Relaxed structures from a DFT study of In on Si's site at the stacking fault on (110) in MoSi2 (I4/mmm)

They can include metastable forms and reference structures, such as a clean host or a free molecule. Learned potentials proposed many of the starting structures, and made any amorphous part.

A guest at one site (InMo44Si87), relaxed in r2SCAN:
132
Lattice="9.035 0 0 4.4965 7.8366 0 -2.2587 0 24.8242" pbc="T T T"
Si 1.114 0.644 1.169
Si 5.631 0.644 1.17
Mo 3.382 1.958 1.165
Mo 7.899 1.958 1.166
Si 5.65 3.271 1.168
Si 10.167 3.271 1.17
Si 3.362 4.562 1.171
Si 7.88 4.563 1.169
Mo 5.63 5.876 1.166
Mo 10.147 5.876 1.166
Si 7.898 7.189 1.17
Si 12.415 7.189 1.168
Si 2.268 1.311 3.428
Si 6.785 1.311 3.43
Si 4.498 2.603 3.425
Si 9.013 2.602 3.431
Mo 2.248 3.914 3.425
Mo 6.765 3.915 3.422
Si 4.516 5.229 3.431
Si 9.032 5.228 3.43
Si 6.744 6.519 3.431
Si 11.26 6.518 3.428
Mo 4.494 7.833 3.421
Mo 9.012 7.834 3.425
Si 1.11 0.639 5.678
Si 5.631 0.638 5.688
Mo 3.387 1.959 5.682
Mo 7.899 1.956 5.683
Si 5.654 3.272 5.69
Si 10.166 3.27 5.695
Si 3.36 4.559 5.692
Si 7.875 4.557 5.693
Mo 5.629 5.872 5.682
Mo 10.143 5.867 5.68
Si 7.899 7.182 5.694
Si 12.408 7.182 5.682
Si 2.305 1.322 7.899
Mo 6.769 3.916 7.937
Si 9.032 5.221 7.948
Si 11.257 6.516 7.939
Mo 4.455 7.808 7.885
Mo 9.017 7.824 7.947
Si 6.779 1.309 7.951
Si 4.506 2.607 7.956
Si 9.008 2.597 7.966
Mo 2.243 3.917 7.963
Si 4.519 5.219 7.959
Si 6.734 6.521 7.969
In 1.151 0.64 10.201
Si 5.656 0.664 10.216
Mo 3.462 1.996 10.212
Mo 7.829 2 10.215
Si 1.099 3.317 10.232
Si 5.635 3.264 10.219
Si 3.409 4.554 10.216
Si 7.892 4.559 10.218
Mo 5.64 5.79 10.229
Mo 10.153 5.875 10.212
Si 7.94 7.146 10.214
Si 3.313 7.169 10.196
Si 3.399 0.656 12.423
Si 7.926 0.655 12.427
Si 3.365 3.278 12.441
Si 7.884 3.279 12.449
Si 5.662 4.546 12.444
Mo 3.366 5.882 12.44
Si 10.133 7.196 12.444
Mo 1.12 2.007 12.508
Mo 5.645 1.955 12.467
Si 10.169 4.575 12.454
Mo 7.905 5.876 12.455
Si 5.612 7.148 12.503
Mo 2.259 0.003 14.694
Mo 6.779 0.004 14.697
Si 0.007 1.319 14.699
Si 4.53 1.314 14.69
Si 2.239 2.619 14.705
Si 6.757 2.61 14.697
Mo 4.51 3.926 14.692
Mo 9.025 3.931 14.706
Si 2.261 5.238 14.694
Si 6.781 5.232 14.697
Si 4.477 6.529 14.703
Si 9.004 6.533 14.695
Si -1.146 0.65 16.956
Si 3.372 0.65 16.957
Mo 1.125 1.963 16.958
Mo 5.641 1.965 16.955
Si 3.395 3.279 16.955
Si 7.912 3.28 16.956
Si 1.102 4.569 16.956
Si 5.62 4.568 16.955
Mo 3.373 5.881 16.958
Mo 7.889 5.885 16.959
Si 5.643 7.198 16.955
Si 10.16 7.198 16.953
Mo 2.258 0.004 19.217
Mo 6.776 0.004 19.216
Si 0.009 1.317 19.215
Si 4.527 1.317 19.215
Si 2.238 2.608 19.215
Si 6.755 2.608 19.215
Mo 4.507 3.922 19.217
Mo 9.024 3.922 19.216
Si 2.258 5.236 19.215
Si 6.775 5.236 19.215
Si 4.486 6.526 19.215
Si 9.004 6.527 19.214
Si -1.144 0.648 21.474
Si 3.373 0.648 21.474
Mo 1.123 1.961 21.475
Mo 5.641 1.961 21.475
Si 3.392 3.275 21.474
Si 7.909 3.275 21.474
Si 1.104 4.566 21.475
Si 5.621 4.566 21.474
Mo 3.372 5.879 21.475
Mo 7.889 5.879 21.474
Si 5.64 7.193 21.474
Si 10.157 7.193 21.474
Mo 2.258 0 23.732
Mo 6.775 0 23.732
Si 0.008 1.314 23.734
Si 4.526 1.314 23.734
Si 2.238 2.605 23.734
Si 6.756 2.605 23.734
Mo 4.506 3.919 23.732
Mo 9.024 3.919 23.732
Si 2.257 5.232 23.734
Si 6.774 5.232 23.734
Si 4.486 6.523 23.734
Si 9.004 6.523 23.734

A guest at one site (InMo44Si87), relaxed in r2SCAN:
132
Lattice="9.035 0 0 4.4965 7.8366 0 -2.2587 0 24.8242" pbc="T T T"
Si 1.113 0.645 1.165
Si 5.632 0.645 1.168
Mo 3.381 1.959 1.158
Mo 7.899 1.96 1.161
Si 5.651 3.273 1.166
Si 10.168 3.273 1.169
Si 3.362 4.565 1.168
Si 7.882 4.566 1.163
Mo 5.631 5.877 1.161
Mo 10.148 5.878 1.159
Si 7.899 7.191 1.169
Si 12.414 7.19 1.168
Si 2.261 1.309 3.423
Si 6.786 1.309 3.432
Si 4.493 2.603 3.416
Si 9.016 2.604 3.428
Mo 2.246 3.922 3.419
Mo 6.771 3.921 3.418
Si 4.513 5.235 3.432
Si 9.037 5.234 3.431
Si 6.745 6.524 3.428
Si 11.261 6.522 3.433
Mo 4.492 7.834 3.416
Mo 9.016 7.834 3.419
Mo 3.343 1.936 5.622
Si 5.682 3.291 5.636
Si 1.113 0.644 5.685
Si 5.621 0.65 5.706
Mo 7.903 1.955 5.689
Si 10.166 3.274 5.693
Si 3.36 4.551 5.706
Si 7.891 4.569 5.702
Mo 5.631 5.881 5.688
Mo 10.155 5.882 5.682
Si 7.899 7.188 5.693
Si 12.418 7.191 5.687
Mo 0.016 0.007 7.972
Si 2.258 1.3 7.965
Si 6.853 1.277 7.965
In 4.541 2.624 7.959
Si 9.017 2.621 7.965
Mo 2.182 3.956 7.978
Mo 6.842 3.965 7.979
Si 9.039 5.23 7.965
Si 4.526 5.293 7.966
Si 6.759 6.519 7.966
Si 11.261 6.52 7.965
Mo 9.013 7.752 7.976
Si 1.141 0.646 10.231
Si 5.653 0.651 10.213
Mo 7.905 1.952 10.233
Si 1.101 3.267 10.23
Si 3.395 4.557 10.211
Si 7.929 4.568 10.217
Mo 5.625 5.884 10.237
Mo 10.159 5.879 10.242
Si 3.353 7.186 10.229
Si 7.865 7.188 10.224
Mo 3.348 1.938 10.306
Si 5.651 3.293 10.288
Si 7.918 0.645 12.442
Si 3.352 3.28 12.446
Si 7.882 3.27 12.44
Si 10.167 4.562 12.441
Mo 7.888 5.871 12.445
Si 5.604 7.193 12.44
Si 10.128 7.192 12.436
Si 3.404 0.634 12.454
Mo 1.109 1.96 12.46
Mo 5.645 1.955 12.454
Si 5.649 4.573 12.459
Mo 3.37 5.876 12.451
Si 0.009 1.311 14.691
Si 4.528 1.311 14.692
Si 2.233 2.606 14.69
Si 6.752 2.606 14.69
Mo 4.505 3.918 14.686
Mo 9.023 3.919 14.689
Si 2.258 5.23 14.69
Si 6.779 5.228 14.693
Si 4.481 6.525 14.69
Si 9.001 6.523 14.688
Mo 6.755 7.835 14.684
Mo 11.27 7.835 14.686
Si -1.148 0.644 16.949
Si 3.37 0.644 16.949
Mo 1.122 1.957 16.948
Mo 5.64 1.959 16.948
Si 1.1 4.562 16.949
Si 5.618 4.562 16.95
Mo 3.371 5.876 16.948
Mo 7.888 5.878 16.949
Si 10.158 7.192 16.949
Si 3.392 3.273 16.95
Si 7.91 3.273 16.95
Si 5.64 7.191 16.951
Mo 2.257 0 19.209
Mo 6.774 0 19.208
Si 0.008 1.314 19.209
Si 4.526 1.314 19.21
Si 2.237 2.604 19.21
Si 6.754 2.604 19.21
Mo 4.505 3.918 19.208
Mo 9.023 3.918 19.208
Si 2.257 5.232 19.21
Si 6.774 5.232 19.21
Si 4.485 6.522 19.21
Si 9.002 6.523 19.21
Si -1.145 0.646 21.47
Si 3.372 0.646 21.47
Mo 1.123 1.959 21.467
Mo 5.64 1.959 21.467
Si 3.391 3.273 21.47
Si 7.908 3.273 21.47
Si 1.103 4.564 21.47
Si 5.621 4.564 21.47
Mo 3.371 5.878 21.467
Mo 7.888 5.878 21.467
Si 5.639 7.191 21.47
Si 10.156 7.191 21.47
Mo 2.258 0.001 23.726
Mo 6.775 0 23.726
Si 0.008 1.314 23.729
Si 4.526 1.314 23.731
Si 2.238 2.605 23.73
Si 6.755 2.605 23.731
Mo 4.506 3.919 23.725
Mo 9.024 3.918 23.726
Si 2.256 5.232 23.731
Si 6.774 5.232 23.73
Si 4.486 6.523 23.731
Si 9.003 6.523 23.73

A guest at one site (InMo44Si87), relaxed in r2SCAN:
132
Lattice="9.035 0 0 4.4965 7.8366 0 -2.2587 0 24.8242" pbc="T T T"
Si 1.111 0.644 1.153
Si 5.633 0.645 1.165
Mo 3.387 1.962 1.154
Mo 7.898 1.962 1.154
Si 5.653 3.274 1.167
Si 10.164 3.275 1.169
Si 3.362 4.565 1.165
Si 7.878 4.563 1.169
Mo 5.632 5.874 1.154
Mo 10.144 5.875 1.152
Si 7.898 7.186 1.169
Si 12.408 7.187 1.161
Si 2.298 1.331 3.375
Si 6.781 1.314 3.43
Si 4.508 2.611 3.438
Si 9.013 2.592 3.444
Mo 2.246 3.923 3.423
Mo 6.772 3.922 3.416
Si 4.514 5.228 3.43
Si 9.033 5.231 3.425
Si 6.734 6.527 3.444
Si 11.262 6.522 3.423
Mo 4.456 7.814 3.358
Mo 9.016 7.833 3.424
In 1.152 0.667 5.707
Si 5.635 0.661 5.703
Mo 3.458 2.003 5.71
Mo 7.831 1.998 5.709
Si 5.653 3.274 5.704
Si 10.175 3.339 5.704
Si 3.378 4.557 5.704
Si 7.875 4.56 5.703
Mo 5.629 5.796 5.71
Mo 10.163 5.886 5.71
Si 7.959 7.163 5.703
Si 12.401 7.181 5.703
Si 2.302 1.328 8.031
Si 6.784 1.31 7.977
Si 4.507 2.614 7.971
Si 9.011 2.595 7.965
Mo 2.247 3.92 7.998
Mo 6.773 3.921 8.005
Si 4.516 5.226 7.979
Si 9.036 5.229 7.981
Si 6.734 6.527 7.965
Si 11.259 6.522 7.984
Mo 9.016 7.833 7.996
Mo 4.456 7.812 8.069
Si 1.145 0.643 10.241
Si 5.664 0.645 10.227
Mo 3.389 1.962 10.242
Mo 7.897 1.962 10.243
Si 1.096 3.271 10.221
Si 5.622 3.273 10.225
Si 3.396 4.565 10.228
Si 7.91 4.564 10.223
Mo 5.636 5.873 10.243
Mo 10.144 5.875 10.241
Si 3.338 7.188 10.229
Si 7.868 7.185 10.222
Si 3.404 0.644 12.439
Si 7.921 0.645 12.438
Mo 1.125 1.959 12.443
Mo 5.64 1.958 12.444
Si 3.361 3.274 12.442
Si 7.877 3.274 12.437
Si 5.652 4.562 12.438
Si 10.169 4.562 12.438
Mo 3.371 5.877 12.442
Mo 7.89 5.877 12.444
Si 5.61 7.188 12.441
Si 10.125 7.191 12.44
Mo 2.258 0 14.679
Mo 6.776 0 14.678
Si 0.012 1.311 14.685
Si 4.529 1.311 14.685
Si 2.236 2.606 14.686
Si 6.753 2.607 14.685
Mo 4.506 3.919 14.678
Mo 9.024 3.918 14.678
Si 2.259 5.23 14.685
Si 6.777 5.229 14.685
Si 4.483 6.525 14.686
Si 9.001 6.525 14.686
Si -1.147 0.644 16.945
Si 3.371 0.644 16.945
Mo 1.123 1.959 16.941
Mo 5.641 1.959 16.941
Si 3.394 3.274 16.945
Si 7.911 3.274 16.945
Si 1.101 4.562 16.945
Si 5.619 4.562 16.945
Mo 3.372 5.877 16.941
Mo 7.889 5.877 16.941
Si 5.642 7.192 16.945
Si 10.159 7.192 16.945
Mo 2.258 0 19.202
Mo 6.775 0 19.201
Si 0.009 1.314 19.205
Si 4.527 1.314 19.205
Si 2.237 2.604 19.205
Si 6.755 2.604 19.205
Mo 4.506 3.918 19.201
Mo 9.024 3.918 19.202
Si 2.257 5.232 19.205
Si 6.775 5.232 19.205
Si 4.485 6.523 19.206
Si 9.003 6.522 19.205
Si -1.145 0.646 21.466
Si 3.373 0.646 21.467
Mo 1.123 1.959 21.46
Mo 5.641 1.959 21.461
Si 3.392 3.273 21.465
Si 7.909 3.273 21.466
Si 1.103 4.564 21.467
Si 5.621 4.564 21.466
Mo 3.371 5.878 21.461
Mo 7.889 5.877 21.461
Si 5.639 7.191 21.466
Si 10.157 7.191 21.465
Mo 2.257 0.001 23.72
Mo 6.775 0 23.718
Si 0.009 1.314 23.726
Si 4.526 1.314 23.729
Si 2.241 2.606 23.723
Si 6.755 2.605 23.728
Mo 4.507 3.919 23.718
Mo 9.024 3.917 23.72
Si 2.257 5.232 23.729
Si 6.773 5.231 23.728
Si 4.486 6.522 23.728
Si 9.002 6.522 23.726

A guest at one site (InMo44Si87), relaxed in r2SCAN:
132
Lattice="9.035 0 0 4.4965 7.8366 0 -2.2587 0 24.8242" pbc="T T T"
In 1.154 0.668 1.176
Si 5.636 0.662 1.176
Mo 3.458 2.002 1.177
Mo 7.83 1.998 1.177
Si 5.652 3.272 1.176
Si 10.173 3.338 1.176
Si 3.38 4.558 1.176
Si 7.877 4.561 1.176
Mo 5.631 5.796 1.177
Mo 10.163 5.885 1.177
Si 7.958 7.161 1.176
Si 12.398 7.179 1.175
Si 6.782 1.313 3.45
Si 4.509 2.611 3.443
Si 9.013 2.592 3.436
Si 4.514 5.227 3.45
Si 6.734 6.527 3.436
Si 2.299 1.33 3.505
Mo 2.247 3.922 3.461
Mo 6.773 3.922 3.469
Si 9.033 5.231 3.455
Si 11.262 6.522 3.457
Mo 4.457 7.813 3.528
Mo 9.017 7.832 3.461
Si 1.109 0.642 5.727
Si 5.631 0.643 5.715
Mo 3.387 1.961 5.732
Mo 7.898 1.962 5.732
Si 5.655 3.275 5.712
Si 10.166 3.275 5.71
Si 3.361 4.563 5.715
Si 7.877 4.561 5.711
Mo 5.633 5.873 5.732
Mo 10.144 5.874 5.733
Si 7.901 7.187 5.71
Si 12.411 7.187 5.72
Mo 4.516 0 7.993
Si 2.271 1.311 7.976
Si 6.788 1.311 7.974
Si 4.497 2.608 7.98
Si 9.011 2.606 7.974
Mo 2.248 3.917 7.994
Mo 6.765 3.918 7.997
Si 4.519 5.229 7.974
Si 9.035 5.228 7.974
Si 6.743 6.524 7.974
Si 11.259 6.524 7.977
Mo 4.495 7.835 7.997
Si 1.146 0.646 10.222
Si 5.663 0.646 10.221
Mo 3.382 1.959 10.229
Mo 7.9 1.959 10.229
Si 1.101 3.271 10.221
Si 5.619 3.272 10.222
Si 3.394 4.565 10.221
Si 7.912 4.564 10.221
Mo 5.63 5.877 10.229
Mo 10.148 5.877 10.229
Si 3.349 7.19 10.222
Si 7.867 7.19 10.221
Si 3.403 0.646 12.433
Si 7.921 0.646 12.433
Mo 1.123 1.959 12.431
Mo 5.641 1.959 12.431
Si 3.36 3.273 12.432
Si 7.878 3.272 12.432
Si 5.652 4.564 12.433
Si 10.169 4.564 12.433
Mo 3.371 5.877 12.432
Mo 7.888 5.877 12.431
Si 5.608 7.191 12.432
Si 10.125 7.191 12.432
Mo 2.258 0 14.666
Mo 6.775 0 14.666
Si 0.011 1.312 14.678
Si 4.529 1.312 14.679
Si 2.235 2.607 14.679
Si 6.753 2.607 14.679
Mo 4.506 3.919 14.666
Mo 9.024 3.919 14.666
Si 2.259 5.23 14.679
Si 6.777 5.23 14.678
Si 4.483 6.525 14.679
Si 9.001 6.525 14.679
Si -1.147 0.644 16.938
Si 3.37 0.644 16.939
Mo 1.123 1.959 16.928
Mo 5.641 1.959 16.928
Si 3.394 3.274 16.938
Si 7.911 3.274 16.939
Si 1.101 4.563 16.939
Si 5.619 4.563 16.938
Mo 3.371 5.878 16.928
Mo 7.888 5.877 16.929
Si 5.641 7.192 16.939
Si 10.158 7.192 16.937
Mo 2.257 0.001 19.19
Mo 6.775 -0.001 19.187
Si 0.01 1.314 19.198
Si 4.527 1.314 19.2
Si 2.24 2.606 19.194
Si 6.754 2.605 19.2
Mo 4.507 3.918 19.187
Mo 9.024 3.917 19.19
Si 2.258 5.232 19.2
Si 6.773 5.231 19.2
Si 4.486 6.522 19.2
Si 9.002 6.522 19.197
Si -1.148 0.643 21.448
Mo 1.128 1.962 21.447
Mo 5.639 1.962 21.447
Mo 3.374 5.874 21.447
Mo 7.885 5.875 21.446
Si 3.374 0.645 21.46
Si 3.394 3.274 21.463
Si 7.905 3.275 21.464
Si 1.104 4.565 21.46
Si 5.619 4.563 21.464
Si 5.64 7.186 21.464
Si 10.15 7.187 21.456
Si 0.039 1.33 23.67
Si 4.522 1.313 23.726
Si 2.251 2.611 23.733
Si 6.755 2.593 23.739
Mo 4.514 3.922 23.709
Mo 9.023 3.922 23.717
Si 2.255 5.227 23.726
Si 6.773 5.231 23.721
Si 4.476 6.528 23.739
Si 9.004 6.522 23.719
Mo 6.758 7.833 23.717
Mo 11.233 7.813 23.65

A guest at one site (InMo44Si87), relaxed in r2SCAN:
132
Lattice="9.035 0 0 4.4965 7.8366 0 -2.2587 0 24.8242" pbc="T T T"
Si 1.114 0.645 1.193
Si 5.621 0.65 1.172
Mo 7.903 1.955 1.196
Si 5.681 3.289 1.241
Si 10.164 3.272 1.186
Si 3.362 4.552 1.172
Si 7.893 4.571 1.179
Mo 5.629 5.881 1.196
Mo 10.155 5.881 1.204
Si 7.897 7.186 1.186
Si 12.415 7.19 1.191
Mo 3.343 1.936 1.262
Si 6.786 1.309 3.447
Si 4.513 5.234 3.447
Si 9.037 5.233 3.449
Si 11.261 6.521 3.447
Si 2.261 1.309 3.456
Si 4.493 2.601 3.463
Si 9.015 2.603 3.451
Mo 2.246 3.921 3.465
Mo 6.77 3.92 3.465
Si 6.745 6.523 3.451
Mo 4.492 7.834 3.466
Mo 9.016 7.833 3.465
Si 1.111 0.643 5.714
Si 5.63 0.643 5.711
Mo 3.382 1.958 5.727
Mo 7.899 1.959 5.724
Si 5.653 3.273 5.713
Si 10.17 3.273 5.71
Si 3.36 4.562 5.711
Si 7.881 4.563 5.716
Mo 5.631 5.876 5.724
Mo 10.148 5.877 5.727
Si 7.901 7.192 5.71
Si 12.417 7.19 5.711
Si 2.27 1.31 7.973
Si 6.788 1.311 7.972
Si 4.494 2.606 7.972
Si 9.012 2.606 7.971
Mo 2.247 3.917 7.988
Mo 6.765 3.917 7.988
Si 4.518 5.229 7.972
Si 9.036 5.229 7.972
Si 6.742 6.524 7.971
Si 11.26 6.524 7.972
Mo 4.495 7.835 7.988
Mo 9.013 7.836 7.988
Si 1.145 0.646 10.218
Si 5.663 0.646 10.218
Mo 3.382 1.959 10.222
Mo 7.9 1.959 10.222
Si 1.101 3.272 10.218
Si 5.619 3.271 10.218
Si 3.394 4.564 10.218
Si 7.911 4.564 10.218
Mo 5.63 5.877 10.222
Mo 10.148 5.877 10.222
Si 3.35 7.19 10.218
Si 7.867 7.19 10.218
Si 3.404 0.646 12.43
Si 7.921 0.646 12.429
Mo 1.123 1.959 12.425
Mo 5.64 1.959 12.425
Si 3.36 3.272 12.429
Si 7.877 3.272 12.429
Si 5.652 4.564 12.429
Si 10.17 4.564 12.43
Mo 3.371 5.877 12.425
Mo 7.889 5.877 12.425
Si 5.608 7.19 12.429
Si 10.126 7.19 12.429
Mo 2.258 0.001 14.659
Mo 6.775 0 14.659
Si 0.011 1.311 14.674
Si 4.529 1.312 14.675
Si 2.235 2.607 14.675
Si 6.753 2.607 14.676
Mo 4.507 3.919 14.659
Mo 9.024 3.918 14.659
Si 2.26 5.23 14.675
Si 6.778 5.23 14.675
Si 4.483 6.525 14.676
Si 9.001 6.525 14.675
Si -1.148 0.644 16.933
Si 3.371 0.644 16.936
Mo 1.123 1.959 16.92
Mo 5.64 1.96 16.923
Si 3.394 3.274 16.934
Si 7.911 3.274 16.937
Si 1.101 4.563 16.936
Si 5.621 4.564 16.931
Mo 3.372 5.876 16.923
Mo 7.89 5.878 16.92
Si 5.642 7.192 16.937
Si 10.158 7.191 16.936
Si 0.002 1.31 19.191
Si 4.527 1.309 19.2
Si 2.234 2.602 19.184
Si 6.756 2.604 19.196
Mo 4.511 3.921 19.182
Mo 9.022 3.922 19.182
Si 2.254 5.234 19.2
Si 6.778 5.234 19.198
Si 4.486 6.524 19.196
Si 9.001 6.522 19.2
Mo 6.757 7.833 19.182
Mo 11.268 7.834 19.181
Mo 1.084 1.936 21.385
Si 3.422 3.29 21.406
Mo 7.896 5.881 21.443
Si -1.145 0.645 21.454
Si 3.362 0.651 21.475
Mo 5.644 1.956 21.451
Si 7.905 3.273 21.461
Si 1.103 4.552 21.475
Si 5.634 4.571 21.469
Mo 3.37 5.882 21.451
Si 5.638 7.187 21.461
Si 10.156 7.19 21.456
Mo 6.791 0.008 23.736
Si -0.01 1.302 23.736
Si 4.586 1.284 23.736
In 2.278 2.627 23.736
Si 6.76 2.622 23.736
Mo 4.582 3.961 23.736
Mo 8.954 3.958 23.736
Si 6.776 5.232 23.736
Si 2.262 5.297 23.736
Si 4.504 6.518 23.736
Si 9.001 6.521 23.736
Mo 6.755 7.756 23.736
